Relaxed structures from a DFT study of interstitial O in amorphous Ga2O3

They can include metastable forms and reference structures, such as a clean host or a free molecule. Learned potentials proposed many of the starting structures, and made any amorphous part.

A periodic cell (Ga72O109), relaxed in r2SCAN:
181
Lattice="12.9577 0 0 0 12.9577 0 0 0 12.9577" pbc="T T T"
Ga 9.089 2.102 0.156
O 1.535 5.253 0.348
O 8.017 7.193 0.292
O 11.65 12.41 0.269
O 10.368 9.016 0.367
Ga 8.042 11.914 0.398
Ga 3.946 2.065 0.594
O 2.336 2.892 0.713
O 0.107 7.718 0.747
O 2.879 8.102 0.721
O 4.942 10.891 0.668
O 10.566 3.087 0.776
Ga 0.42 11.912 0.753
O 8.032 3.425 0.916
Ga 6.24 3.78 0.865
O 9.147 0.523 0.979
Ga 9.56 4.722 0.985
O 11.371 5.589 0.97
O 5.77 8.255 0.979
Ga 1.38 8.698 1.605
O 6.141 5.447 1.655
O 1.057 10.435 1.685
O 9.178 11.125 1.761
O 5.27 2.4 1.917
O 6.863 12.353 1.867
Ga 10.576 12.529 1.938
Ga 1.646 4.236 1.97
Ga 4.277 8.295 1.965
Ga 12.339 6.618 2.113
Ga 8.029 7.157 2.126
Ga 10.344 9.624 2.194
O 0.771 12.801 2.317
Ga 11.439 3.005 2.375
O 0.332 2.987 2.496
O 9.05 5.646 2.451
Ga 5.455 11.219 2.46
O 11.618 10.982 2.558
O 11.371 1.185 2.808
O 0.851 5.841 2.899
O 8.971 8.574 2.869
O 11.679 8.11 2.993
O 4.55 12.769 2.993
O 4.1 6.873 3.102
O 4.388 9.772 3.07
Ga 5.808 1.199 3.173
O 2.982 4.406 3.233
Ga 0.569 1.345 3.316
Ga 8.11 12.178 3.277
Ga 5.679 5.946 3.365
O 1.911 8.363 3.393
Ga 0.399 11.195 3.365
O 10.927 4.048 3.708
O 7.085 7.075 3.713
Ga 2.38 6.435 3.799
O 7.498 0.992 3.885
O 9.812 12.416 3.884
O 2.305 1.479 4.062
O 6.888 11.022 4.06
O 2.168 11.359 4.148
Ga 9.453 4.94 4.179
Ga 2.928 9.683 4.222
Ga 3.235 12.848 4.285
Ga 3.387 3.013 4.358
Ga 10.934 0.68 4.604
O 8.008 3.859 4.569
O 4.926 1.965 4.689
Ga 8.753 8.011 4.661
Ga 11.837 8.654 4.72
O 5.318 4.919 4.835
O 12.769 0.463 4.86
O 12.947 10.138 4.874
Ga 8.3 2.096 5.147
O 10.153 9.317 5.119
O 9.716 6.481 5.165
O 2.639 6.604 5.603
O 9.976 1.692 5.766
Ga 7.248 10.739 5.824
O 4.242 12.591 5.817
O 2.944 3.785 5.934
Ga 6.633 4.131 5.894
O 7.649 8.762 5.892
O 3.554 9.553 5.924
Ga 4.012 5.454 6.144
Ga 5.584 1.026 6.285
O 12.826 2.818 6.333
O 11.963 7.691 6.254
O 6.972 2.36 6.418
Ga 0.484 1.014 6.588
O 10.266 4.332 6.612
Ga 11.03 6.049 6.633
Ga 0.509 10.538 6.64
Ga 4.344 11.023 6.747
O 8.841 11.162 6.727
O 6.812 12.623 6.662
O 4.829 7.144 6.817
Ga 10.194 9.921 6.842
Ga 6.241 8.278 6.94
O 1.277 12.158 6.94
O 5.908 10.137 6.976
Ga 3.141 8.082 7.119
O 1.347 8.957 7.089
O 7.393 5.15 7.212
O 12.836 5.597 7.158
Ga 11.051 2.647 7.253
O 4.897 4.325 7.386
O 11.729 10.85 7.379
O 2.102 1.526 7.479
Ga 0.443 7.341 7.49
O 11.885 0.826 7.621
Ga 3.393 2.959 7.563
Ga 0.548 3.973 7.625
O 4.749 1.633 7.845
Ga 8.072 12.345 7.975
Ga 9.065 4.713 8.097
O 2.183 6.901 8.283
O 9.817 8.948 8.336
O 10.23 6.221 8.394
O 3.698 11.544 8.382
Ga 2.404 12.884 8.36
O 9.528 2.855 8.491
O 2.2 4.136 8.461
Ga 11.369 12.307 8.512
Ga 6.178 4.82 8.695
O 6.902 8.034 8.684
O 12.236 3.279 8.832
O 4.148 8.738 8.845
O 9.63 12.915 8.842
O 12.549 7.932 9.077
Ga 8.244 9.187 9.277
O 7.609 10.945 9.317
O 7.373 0.729 9.441
Ga 5.734 1.665 9.426
Ga 2.733 5.637 9.539
Ga 10.701 7.623 9.522
O 7.905 4.964 9.578
O 4.812 5.904 9.657
Ga 5.38 7.684 9.728
Ga 3.637 10.259 9.709
Ga 9.289 1.622 9.79
O 1.218 12.674 9.752
O 5.685 3.418 9.893
O 1.831 9.927 9.882
O 3.413 0.867 10.028
O 11.751 11.634 10.224
Ga 0.958 8.312 10.265
O 4.755 0.447 10.434
Ga 12.399 2.586 10.488
Ga 0.569 11.115 10.633
O 9.187 8.404 10.67
Ga 7.587 12.185 10.663
O 10.982 1.399 10.817
O 2.019 6.954 10.916
O 2.933 4.387 10.963
Ga 8.147 4.327 11.239
O 4.673 10.639 11.16
Ga 2.061 0.544 11.33
O 1.033 2.062 11.337
O 8.546 2.463 11.342
Ga 4.816 4.49 11.322
O 11.463 7.049 11.283
O 5.964 8.058 11.404
O 12.678 4.152 11.516
O 0.021 9.44 11.499
Ga 10.906 12.618 11.558
O 9.142 12.158 11.654
O 6.635 5.017 12.028
Ga 1.576 3.741 12.096
O 9.638 5.014 12.074
Ga 11.476 5.384 12.065
O 1.296 11.981 12.147
O 6.624 12.635 12.132
Ga 4.809 12.215 12.238
Ga 8.737 8.691 12.425
O 5.064 3.09 12.527
O 4.388 5.993 12.501
Ga 11.865 8.411 12.477
Ga 5.742 9.587 12.511
O 7.563 10.123 12.549
Ga 2.666 6.548 12.621
O 3.488 0.462 12.755
Ga 6.125 6.682 12.859

A periodic cell (Ga72O109), relaxed in HSE06:
181
Lattice="12.9577 0 0 0 12.9577 0 0 0 12.9577" pbc="T T T"
Ga 9.086 2.105 0.163
O 1.555 5.251 0.346
O 8.009 7.209 0.3
O 11.645 12.405 0.275
O 10.366 9.009 0.368
Ga 8.043 11.91 0.395
Ga 3.95 2.067 0.582
O 2.342 2.893 0.704
O 2.875 8.096 0.717
O 4.946 10.891 0.659
O 10.556 3.088 0.794
O 0.1 7.722 0.754
Ga 0.413 11.915 0.759
O 8.027 3.429 0.903
Ga 6.238 3.782 0.864
O 9.148 0.521 0.972
Ga 9.562 4.719 0.989
O 11.371 5.594 0.973
O 5.755 8.254 0.963
Ga 1.383 8.696 1.599
O 6.13 5.443 1.652
O 1.038 10.427 1.678
O 9.181 11.127 1.757
O 5.277 2.383 1.898
O 6.866 12.34 1.86
Ga 10.573 12.529 1.941
Ga 1.654 4.23 1.966
Ga 4.273 8.29 1.958
Ga 12.344 6.614 2.118
Ga 8.044 7.166 2.129
Ga 10.342 9.627 2.188
O 0.754 12.788 2.33
Ga 11.452 3.008 2.378
O 9.042 5.644 2.446
Ga 5.455 11.217 2.448
O 0.342 2.978 2.493
O 11.61 10.977 2.566
O 11.374 1.191 2.808
O 0.863 5.84 2.889
O 8.989 8.571 2.882
O 11.687 8.099 3.003
O 4.558 12.759 2.997
O 4.101 6.868 3.09
O 4.395 9.767 3.059
Ga 5.801 1.198 3.17
O 2.982 4.392 3.232
Ga 0.57 1.339 3.318
Ga 8.107 12.185 3.268
Ga 5.684 5.953 3.359
O 1.927 8.365 3.379
Ga 0.398 11.174 3.359
O 10.94 4.076 3.686
O 7.085 7.083 3.697
Ga 2.387 6.431 3.792
O 7.494 0.999 3.869
O 9.808 12.436 3.868
O 2.309 1.467 4.051
O 6.895 11.036 4.061
O 2.172 11.35 4.136
Ga 9.462 4.948 4.169
Ga 2.94 9.681 4.212
Ga 3.238 12.84 4.282
Ga 3.377 3.001 4.358
Ga 10.933 0.691 4.597
O 8.029 3.862 4.574
O 4.915 1.953 4.679
Ga 8.756 8.01 4.672
Ga 11.838 8.647 4.725
O 5.341 4.934 4.838
O 12.762 0.496 4.87
O 12.945 10.134 4.877
Ga 8.297 2.095 5.134
O 10.161 9.299 5.147
O 9.708 6.477 5.171
O 2.654 6.596 5.59
O 9.972 1.702 5.75
Ga 7.244 10.747 5.82
O 4.237 12.588 5.817
O 2.963 3.78 5.929
Ga 6.652 4.138 5.886
O 7.635 8.769 5.88
O 3.539 9.555 5.922
Ga 4.026 5.454 6.138
O 11.99 7.655 6.232
Ga 5.579 1.027 6.283
O 6.962 2.362 6.388
O 12.823 2.825 6.366
Ga 0.474 1.02 6.6
O 10.274 4.333 6.631
Ga 11.034 6.044 6.645
Ga 0.499 10.534 6.644
Ga 4.33 11.021 6.744
O 8.831 11.163 6.731
O 6.813 12.633 6.666
O 4.83 7.159 6.807
Ga 6.235 8.294 6.939
Ga 10.186 9.931 6.853
O 1.256 12.157 6.946
O 5.899 10.147 6.959
Ga 3.141 8.078 7.113
O 1.341 8.958 7.102
O 7.395 5.129 7.225
O 12.827 5.596 7.207
Ga 11.05 2.648 7.262
O 4.89 4.337 7.393
O 11.72 10.854 7.385
O 2.103 1.517 7.476
Ga 0.444 7.34 7.501
O 11.874 0.825 7.624
Ga 3.389 2.961 7.559
Ga 0.536 3.974 7.661
O 4.754 1.647 7.839
Ga 8.066 12.345 7.98
Ga 9.068 4.709 8.106
O 2.191 6.893 8.269
O 9.816 8.952 8.341
O 10.221 6.229 8.395
O 3.676 11.53 8.374
Ga 2.391 12.876 8.358
O 9.533 2.851 8.495
O 2.201 4.132 8.463
Ga 11.362 12.31 8.519
Ga 6.175 4.81 8.698
O 6.897 8.055 8.68
O 4.147 8.736 8.848
O 12.235 3.266 8.857
O 9.623 12.915 8.85
O 12.549 7.931 9.085
Ga 8.246 9.19 9.279
O 7.618 10.949 9.322
O 7.37 0.732 9.445
Ga 5.731 1.666 9.423
Ga 2.741 5.639 9.531
Ga 10.7 7.623 9.523
O 7.905 4.946 9.582
O 4.818 5.908 9.653
Ga 5.383 7.686 9.725
Ga 3.632 10.253 9.708
Ga 9.296 1.625 9.796
O 1.226 12.667 9.761
O 5.679 3.416 9.893
O 1.833 9.925 9.914
O 3.42 0.84 10.026
O 11.758 11.648 10.23
Ga 0.95 8.317 10.276
O 4.741 0.451 10.417
Ga 12.398 2.583 10.511
Ga 0.57 11.118 10.647
O 9.189 8.409 10.669
Ga 7.596 12.194 10.66
O 10.983 1.394 10.829
O 2.014 6.957 10.909
O 2.933 4.4 10.96
Ga 8.149 4.327 11.247
O 4.668 10.637 11.157
Ga 2.063 0.546 11.326
O 1.043 2.067 11.334
O 8.56 2.467 11.346
Ga 4.817 4.497 11.319
O 11.46 7.045 11.286
O 5.969 8.061 11.396
O 12.673 4.144 11.54
O 0.005 9.44 11.5
Ga 10.903 12.615 11.566
O 9.142 12.157 11.655
O 6.637 5.022 12.026
Ga 1.582 3.745 12.094
O 9.64 5.011 12.084
Ga 11.475 5.384 12.073
O 6.625 12.623 12.125
O 1.283 11.998 12.155
Ga 4.814 12.21 12.23
Ga 8.737 8.693 12.422
O 5.059 3.108 12.531
O 4.393 6.003 12.484
Ga 11.861 8.404 12.481
Ga 5.746 9.587 12.504
O 7.565 10.12 12.55
Ga 2.671 6.548 12.607
O 3.502 0.466 12.738
Ga 6.126 6.686 12.854

A periodic cell (Ga72O109, charge -1, net moment 1 μB), relaxed in r2SCAN:
181
Lattice="12.9577 0 0 0 12.9577 0 0 0 12.9577" pbc="T T T"
Ga 9.096 2.094 0.167
O 1.519 5.248 0.347
O 8.022 7.162 0.308
O 11.657 12.392 0.255
O 10.366 8.999 0.381
Ga 8.066 11.886 0.405
Ga 3.944 2.041 0.588
O 2.34 2.886 0.71
O 2.879 8.09 0.715
O 4.959 10.882 0.676
Ga 0.456 11.95 0.71
O 10.564 3.1 0.786
O 0.102 7.727 0.755
O 8.032 3.414 0.936
Ga 6.237 3.76 0.859
O 9.174 0.511 0.981
Ga 9.547 4.727 0.992
O 11.359 5.607 0.976
O 5.766 8.22 0.989
Ga 1.386 8.716 1.585
O 6.131 5.427 1.655
O 1.06 10.453 1.653
O 9.193 11.119 1.775
O 5.276 2.376 1.907
O 6.882 12.361 1.911
Ga 10.597 12.523 1.932
Ga 1.655 4.233 1.963
Ga 4.27 8.294 1.967
Ga 12.339 6.624 2.12
Ga 8.03 7.162 2.14
Ga 10.352 9.616 2.203
O 0.761 12.811 2.301
Ga 11.441 3.016 2.382
O 0.334 2.994 2.492
O 9.049 5.649 2.464
Ga 5.464 11.216 2.452
O 11.623 10.973 2.567
O 11.366 1.194 2.806
O 0.852 5.842 2.9
O 8.972 8.577 2.885
O 11.678 8.111 3.012
O 4.547 12.761 2.974
Ga 5.839 1.163 3.144
O 4.097 6.874 3.104
O 4.398 9.767 3.074
O 2.999 4.408 3.209
Ga 0.582 1.353 3.306
Ga 0.405 11.196 3.342
Ga 8.132 12.164 3.304
Ga 5.677 5.945 3.357
O 1.914 8.376 3.375
O 10.949 4.08 3.707
O 7.074 7.081 3.714
Ga 2.377 6.444 3.795
O 7.524 0.993 3.886
O 9.835 12.403 3.9
O 2.322 1.488 4.033
O 6.909 11.009 4.082
O 2.173 11.367 4.121
Ga 9.467 4.952 4.191
Ga 2.93 9.691 4.217
Ga 3.421 3.014 4.333
Ga 3.246 12.855 4.276
Ga 10.942 0.687 4.602
O 8.02 3.873 4.564
O 4.947 1.952 4.659
Ga 8.752 8.027 4.679
Ga 11.841 8.674 4.737
O 12.778 0.474 4.844
O 5.325 4.92 4.828
O 0.007 10.148 4.873
Ga 8.312 2.108 5.139
O 10.155 9.33 5.139
O 9.711 6.495 5.178
O 2.634 6.613 5.596
O 9.988 1.711 5.755
O 4.259 12.583 5.793
O 2.955 3.804 5.894
Ga 6.64 4.138 5.889
O 7.648 8.765 5.91
O 3.542 9.558 5.921
Ga 7.245 10.758 5.853
Ga 4.016 5.468 6.131
Ga 5.607 1.032 6.271
O 12.807 2.831 6.328
O 11.963 7.69 6.259
O 6.984 2.369 6.399
Ga 0.481 1.012 6.572
O 10.258 4.343 6.614
Ga 0.528 10.565 6.646
Ga 11.023 6.055 6.652
Ga 4.331 11.03 6.745
O 6.82 12.626 6.654
O 4.826 7.153 6.805
O 8.826 11.165 6.775
Ga 10.189 9.941 6.863
O 1.294 12.183 6.936
Ga 6.239 8.286 6.959
O 5.894 10.141 6.982
Ga 3.142 8.095 7.13
O 1.343 8.966 7.096
O 7.379 5.14 7.228
O 12.823 5.604 7.19
Ga 11.051 2.65 7.263
O 2.094 1.561 7.39
O 4.891 4.325 7.37
O 11.737 10.859 7.376
Ga 3.392 2.97 7.524
Ga 0.439 7.352 7.502
O 11.888 0.83 7.606
Ga 0.543 3.97 7.626
O 4.731 1.634 7.781
Ga 8.042 12.375 8.019
Ga 9.049 4.705 8.103
O 2.179 6.906 8.28
Ga 2.477 0.032 8.366
O 2.206 4.147 8.436
O 10.205 6.228 8.408
O 9.809 8.972 8.36
O 3.669 11.542 8.368
O 9.542 2.868 8.502
Ga 11.369 12.318 8.509
Ga 6.152 4.737 8.71
O 6.905 8.059 8.701
O 12.245 3.27 8.838
O 4.152 8.73 8.843
O 9.641 12.924 8.824
O 12.539 7.94 9.087
Ga 8.233 9.237 9.307
O 7.378 0.789 9.429
O 7.581 10.981 9.364
Ga 2.728 5.637 9.532
Ga 10.683 7.636 9.53
Ga 5.362 1.556 9.551
O 7.869 4.904 9.584
O 4.803 5.889 9.653
Ga 5.385 7.67 9.737
Ga 3.646 10.265 9.706
O 1.295 12.66 9.734
Ga 9.214 1.615 9.774
O 3.348 1.195 9.873
O 5.584 3.356 9.9
O 1.835 9.924 9.883
O 11.786 11.667 10.22
Ga 0.952 8.329 10.273
O 5.065 12.92 10.387
Ga 12.367 2.579 10.501
Ga 0.604 11.146 10.634
O 9.179 8.408 10.68
Ga 7.498 12.298 10.671
O 10.947 1.405 10.822
O 2.005 6.959 10.915
O 2.897 4.399 10.968
Ga 2.146 0.611 11.225
O 4.616 10.489 11.229
Ga 8.14 4.305 11.254
Ga 4.788 4.466 11.315
O 11.453 7.061 11.29
O 0.993 2.054 11.362
O 8.54 2.46 11.368
O 6 8.008 11.412
O 12.651 4.157 11.519
O 0.024 9.461 11.511
Ga 10.88 12.618 11.548
O 9.12 12.148 11.629
O 6.625 4.988 12.035
Ga 1.549 3.729 12.095
O 9.625 5.021 12.08
Ga 11.462 5.395 12.072
O 1.337 12.04 12.118
Ga 4.835 12.178 12.184
O 6.672 12.618 12.255
Ga 8.733 8.665 12.438
O 5.052 3.08 12.529
O 4.379 5.973 12.499
Ga 11.867 8.425 12.48
Ga 5.742 9.547 12.526
Ga 2.658 6.534 12.611
O 7.563 10.078 12.608
O 3.532 0.479 12.667
Ga 6.123 6.651 12.864

A periodic cell (Ga72O109, charge -1, net moment 1 μB), relaxed in HSE06:
181
Lattice="12.9577 0 0 0 12.9577 0 0 0 12.9577" pbc="T T T"
Ga 9.092 2.097 0.174
O 1.536 5.247 0.346
O 8.014 7.18 0.317
O 11.656 12.392 0.264
O 10.365 8.993 0.381
Ga 8.065 11.882 0.402
Ga 3.947 2.046 0.577
O 2.344 2.889 0.704
O 2.873 8.085 0.711
O 4.957 10.886 0.659
Ga 0.451 11.954 0.719
O 10.554 3.101 0.804
O 0.096 7.733 0.761
O 8.027 3.419 0.925
Ga 6.234 3.766 0.86
O 9.173 0.51 0.975
Ga 9.548 4.724 0.997
O 11.361 5.61 0.981
O 5.749 8.224 0.969
Ga 1.388 8.715 1.58
O 1.043 10.446 1.649
O 6.121 5.426 1.653
O 9.196 11.119 1.769
O 5.282 2.364 1.89
O 6.884 12.341 1.899
Ga 10.592 12.523 1.934
Ga 1.661 4.23 1.96
Ga 4.266 8.29 1.958
Ga 12.344 6.624 2.124
Ga 8.044 7.17 2.143
Ga 10.351 9.62 2.197
O 0.75 12.799 2.315
Ga 11.452 3.017 2.385
Ga 5.458 11.218 2.432
O 0.343 2.987 2.491
O 9.042 5.647 2.46
O 11.616 10.97 2.577
O 11.372 1.199 2.804
O 0.863 5.843 2.892
O 8.992 8.572 2.899
O 11.686 8.104 3.021
O 4.554 12.756 2.979
Ga 5.827 1.17 3.147
O 4.098 6.87 3.093
O 4.403 9.765 3.06
O 2.996 4.396 3.211
Ga 0.581 1.347 3.308
Ga 0.404 11.179 3.34
Ga 8.125 12.171 3.293
Ga 5.682 5.954 3.353
O 1.929 8.379 3.363
O 10.953 4.094 3.691
O 7.074 7.09 3.7
Ga 2.383 6.441 3.788
O 7.516 1 3.869
O 9.828 12.427 3.879
O 2.323 1.476 4.026
O 6.916 11.024 4.085
O 2.178 11.36 4.112
Ga 9.473 4.959 4.184
Ga 2.942 9.691 4.207
Ga 3.405 3.005 4.336
Ga 3.248 12.849 4.273
Ga 10.94 0.698 4.594
O 8.037 3.876 4.57
O 4.933 1.945 4.653
Ga 8.759 8.026 4.691
Ga 11.845 8.667 4.742
O 5.345 4.938 4.833
O 12.77 0.504 4.853
O 0.007 10.145 4.878
Ga 8.307 2.107 5.125
O 9.704 6.489 5.185
O 10.165 9.312 5.167
O 2.649 6.607 5.584
O 9.981 1.717 5.741
O 4.254 12.581 5.792
O 2.971 3.803 5.894
Ga 6.654 4.143 5.884
O 7.638 8.771 5.9
O 3.528 9.562 5.918
Ga 7.242 10.768 5.851
Ga 4.028 5.469 6.128
O 11.993 7.651 6.234
Ga 5.601 1.032 6.271
O 6.973 2.37 6.37
O 12.804 2.837 6.361
Ga 0.472 1.017 6.584
O 10.266 4.342 6.635
Ga 11.028 6.048 6.665
Ga 0.52 10.563 6.652
Ga 4.32 11.029 6.742
O 6.821 12.634 6.66
O 4.827 7.168 6.796
O 8.819 11.168 6.776
Ga 10.181 9.951 6.874
O 1.274 12.182 6.947
Ga 6.234 8.301 6.956
O 5.886 10.15 6.964
Ga 3.142 8.092 7.124
O 1.338 8.968 7.109
O 7.382 5.116 7.241
O 12.815 5.601 7.239
Ga 11.05 2.648 7.272
O 2.095 1.553 7.386
O 4.884 4.337 7.377
O 11.729 10.861 7.385
Ga 3.385 2.973 7.523
Ga 0.441 7.349 7.511
O 11.876 0.828 7.609
Ga 0.53 3.969 7.663
O 4.735 1.649 7.776
Ga 8.039 12.375 8.023
Ga 9.052 4.699 8.113
O 2.188 6.899 8.266
Ga 2.47 0.029 8.368
O 2.204 4.144 8.441
O 10.197 6.233 8.41
O 9.81 8.971 8.364
O 3.652 11.532 8.361
O 9.544 2.86 8.506
Ga 11.365 12.32 8.516
Ga 6.151 4.729 8.713
O 6.9 8.075 8.695
O 4.151 8.73 8.844
O 9.637 12.92 8.835
O 12.242 3.255 8.864
O 12.539 7.938 9.094
Ga 8.236 9.232 9.306
O 7.381 0.78 9.439
O 7.595 10.976 9.364
Ga 5.357 1.56 9.544
Ga 2.735 5.64 9.524
Ga 10.684 7.634 9.53
O 7.87 4.888 9.589
O 4.807 5.893 9.649
Ga 5.387 7.672 9.732
Ga 3.644 10.262 9.704
O 1.311 12.653 9.748
Ga 9.216 1.615 9.78
O 3.349 1.193 9.869
O 5.581 3.356 9.904
O 1.839 9.924 9.913
O 11.798 11.683 10.226
Ga 0.945 8.335 10.282
O 5.035 12.932 10.374
Ga 12.364 2.577 10.526
Ga 0.61 11.151 10.649
O 9.181 8.41 10.679
Ga 7.529 12.288 10.67
O 10.947 1.401 10.835
O 2.002 6.964 10.908
O 2.896 4.414 10.968
Ga 2.151 0.618 11.225
O 4.623 10.495 11.216
Ga 8.141 4.306 11.263
Ga 4.789 4.476 11.314
O 11.452 7.057 11.294
O 1.001 2.061 11.361
O 8.553 2.465 11.372
O 6.002 8.012 11.403
O 12.645 4.151 11.543
O 0.01 9.46 11.51
O 9.132 12.137 11.636
Ga 10.886 12.617 11.557
O 6.627 4.995 12.034
Ga 1.554 3.735 12.094
O 9.625 5.021 12.092
Ga 11.46 5.396 12.082
O 1.327 12.056 12.13
Ga 4.84 12.179 12.169
O 6.676 12.602 12.234
Ga 8.733 8.667 12.435
O 5.046 3.101 12.534
O 4.383 5.985 12.484
Ga 11.864 8.42 12.482
Ga 5.744 9.552 12.515
Ga 2.662 6.534 12.597
O 7.564 10.076 12.603
O 3.543 0.486 12.656
Ga 6.124 6.658 12.858

A periodic cell (Ga72O109, charge -2), relaxed in r2SCAN:
181
Lattice="12.9577 0 0 0 12.9577 0 0 0 12.9577" pbc="T T T"
Ga 9.098 2.095 0.15
O 11.635 12.377 0.217
O 1.51 5.246 0.335
O 8.015 7.175 0.298
O 10.358 9.008 0.368
Ga 8.082 11.918 0.364
Ga 3.95 2.025 0.561
O 4.952 10.898 0.644
O 2.353 2.885 0.698
O 0.093 7.725 0.747
O 2.868 8.087 0.699
Ga 0.441 11.955 0.659
O 10.558 3.12 0.775
O 8.028 3.421 0.922
Ga 6.231 3.754 0.852
O 9.178 0.533 1.001
Ga 9.533 4.739 0.98
O 11.347 5.625 0.958
O 5.753 8.22 0.971
O 6.121 5.426 1.635
Ga 1.377 8.722 1.565
O 1.053 10.461 1.614
O 9.18 11.132 1.757
O 5.284 2.354 1.885
Ga 1.672 4.234 1.947
Ga 4.26 8.303 1.948
Ga 10.596 12.535 1.907
O 6.869 12.394 1.958
Ga 12.334 6.619 2.116
Ga 8.03 7.182 2.129
Ga 10.343 9.633 2.183
O 0.749 12.819 2.25
Ga 11.441 3.039 2.368
Ga 5.448 11.229 2.413
O 0.337 3.006 2.461
O 9.035 5.66 2.454
O 11.622 10.978 2.54
O 11.364 1.218 2.785
O 0.861 5.846 2.886
O 8.975 8.592 2.879
O 4.517 12.762 2.937
O 11.676 8.11 3.003
Ga 5.872 1.114 3.096
O 4.095 6.884 3.089
O 4.399 9.775 3.054
O 3.021 4.41 3.181
Ga 0.591 1.36 3.257
Ga 5.678 5.958 3.334
Ga 0.407 11.207 3.306
Ga 8.142 12.152 3.313
O 1.92 8.391 3.353
O 10.979 4.15 3.667
O 7.061 7.107 3.693
Ga 2.379 6.457 3.778
O 7.548 0.995 3.889
O 9.857 12.399 3.882
O 2.326 1.499 3.998
O 6.932 11 4.1
O 2.172 11.385 4.085
Ga 9.476 4.972 4.185
Ga 2.932 9.712 4.199
Ga 3.456 3.01 4.298
Ga 3.253 12.871 4.267
Ga 10.947 0.695 4.579
O 4.964 1.927 4.624
O 8.034 3.885 4.55
Ga 8.746 8.057 4.678
Ga 11.839 8.682 4.723
O 12.788 0.474 4.789
O 5.336 4.932 4.804
O 0.02 10.147 4.837
Ga 8.315 2.118 5.132
O 10.161 9.345 5.136
O 9.701 6.519 5.168
O 2.637 6.621 5.579
O 10.003 1.733 5.725
O 2.971 3.817 5.847
O 4.283 12.576 5.765
Ga 6.647 4.152 5.873
O 7.649 8.781 5.918
O 3.531 9.578 5.907
Ga 7.241 10.805 5.881
Ga 4.024 5.477 6.107
O 11.967 7.688 6.24
Ga 5.627 1.032 6.27
O 12.8 2.859 6.281
O 6.985 2.388 6.384
Ga 0.492 1.027 6.498
O 10.256 4.357 6.583
Ga 11.013 6.066 6.647
Ga 0.549 10.567 6.61
O 6.851 12.642 6.659
O 4.828 7.169 6.785
Ga 4.314 11.048 6.752
O 8.841 11.181 6.774
Ga 10.197 9.961 6.862
O 1.313 12.184 6.882
Ga 6.241 8.307 6.962
O 5.878 10.157 6.982
Ga 3.141 8.102 7.113
O 1.344 8.962 7.07
Ga 11.069 2.652 7.239
O 7.378 5.14 7.223
O 12.812 5.611 7.199
O 2.09 1.571 7.28
O 4.896 4.325 7.335
O 11.773 10.842 7.356
O 11.926 0.827 7.54
Ga 3.381 2.971 7.479
Ga 0.433 7.359 7.496
Ga 0.55 3.973 7.596
O 4.7 1.635 7.745
Ga 8.104 12.41 8.046
Ga 9.046 4.693 8.089
O 2.176 6.916 8.268
Ga 2.436 0.084 8.35
O 2.217 4.166 8.388
O 10.191 6.231 8.403
O 9.803 8.987 8.354
O 3.635 11.573 8.365
O 9.607 2.888 8.498
Ga 11.453 12.318 8.485
Ga 6.133 4.679 8.704
O 6.908 8.094 8.703
O 12.29 3.241 8.817
O 4.145 8.739 8.826
O 9.753 12.916 8.771
O 12.529 7.952 9.077
O 7.545 0.851 9.337
Ga 8.228 9.308 9.31
O 7.596 11.035 9.375
Ga 2.728 5.639 9.509
Ga 10.662 7.654 9.516
Ga 5.047 1.512 9.597
O 7.845 4.842 9.566
O 4.793 5.89 9.63
Ga 9.258 1.595 9.745
Ga 5.385 7.673 9.717
Ga 3.639 10.278 9.686
O 1.203 12.674 9.677
O 3.189 1.278 9.786
O 5.48 3.323 9.883
O 1.824 9.932 9.86
O 11.77 11.625 10.212
Ga 0.945 8.337 10.262
O 5.373 12.832 10.318
Ga 12.356 2.582 10.494
Ga 0.592 11.15 10.615
Ga 7.267 12.458 10.624
O 9.166 8.429 10.668
O 10.958 1.396 10.809
O 1.998 6.966 10.899
O 2.868 4.411 10.956
Ga 2.109 0.64 11.157
Ga 8.135 4.289 11.249
O 4.592 10.489 11.217
Ga 4.77 4.466 11.297
O 11.439 7.075 11.275
O 0.936 2.049 11.418
O 8.573 2.472 11.361
O 5.982 8.01 11.4
O 12.635 4.18 11.489
O 0.039 9.459 11.521
Ga 10.821 12.589 11.504
O 9.05 12.209 11.592
O 6.617 4.995 12.008
Ga 1.532 3.728 12.086
O 9.607 5.048 12.069
Ga 11.444 5.408 12.054
O 1.348 12.053 12.081
Ga 4.879 12.206 12.114
Ga 8.718 8.683 12.424
O 6.684 12.706 12.369
O 5.043 3.097 12.523
O 4.368 5.973 12.482
Ga 11.86 8.429 12.471
Ga 5.731 9.557 12.51
O 3.563 0.508 12.552
Ga 2.648 6.532 12.589
O 7.547 10.084 12.616
Ga 6.116 6.652 12.845
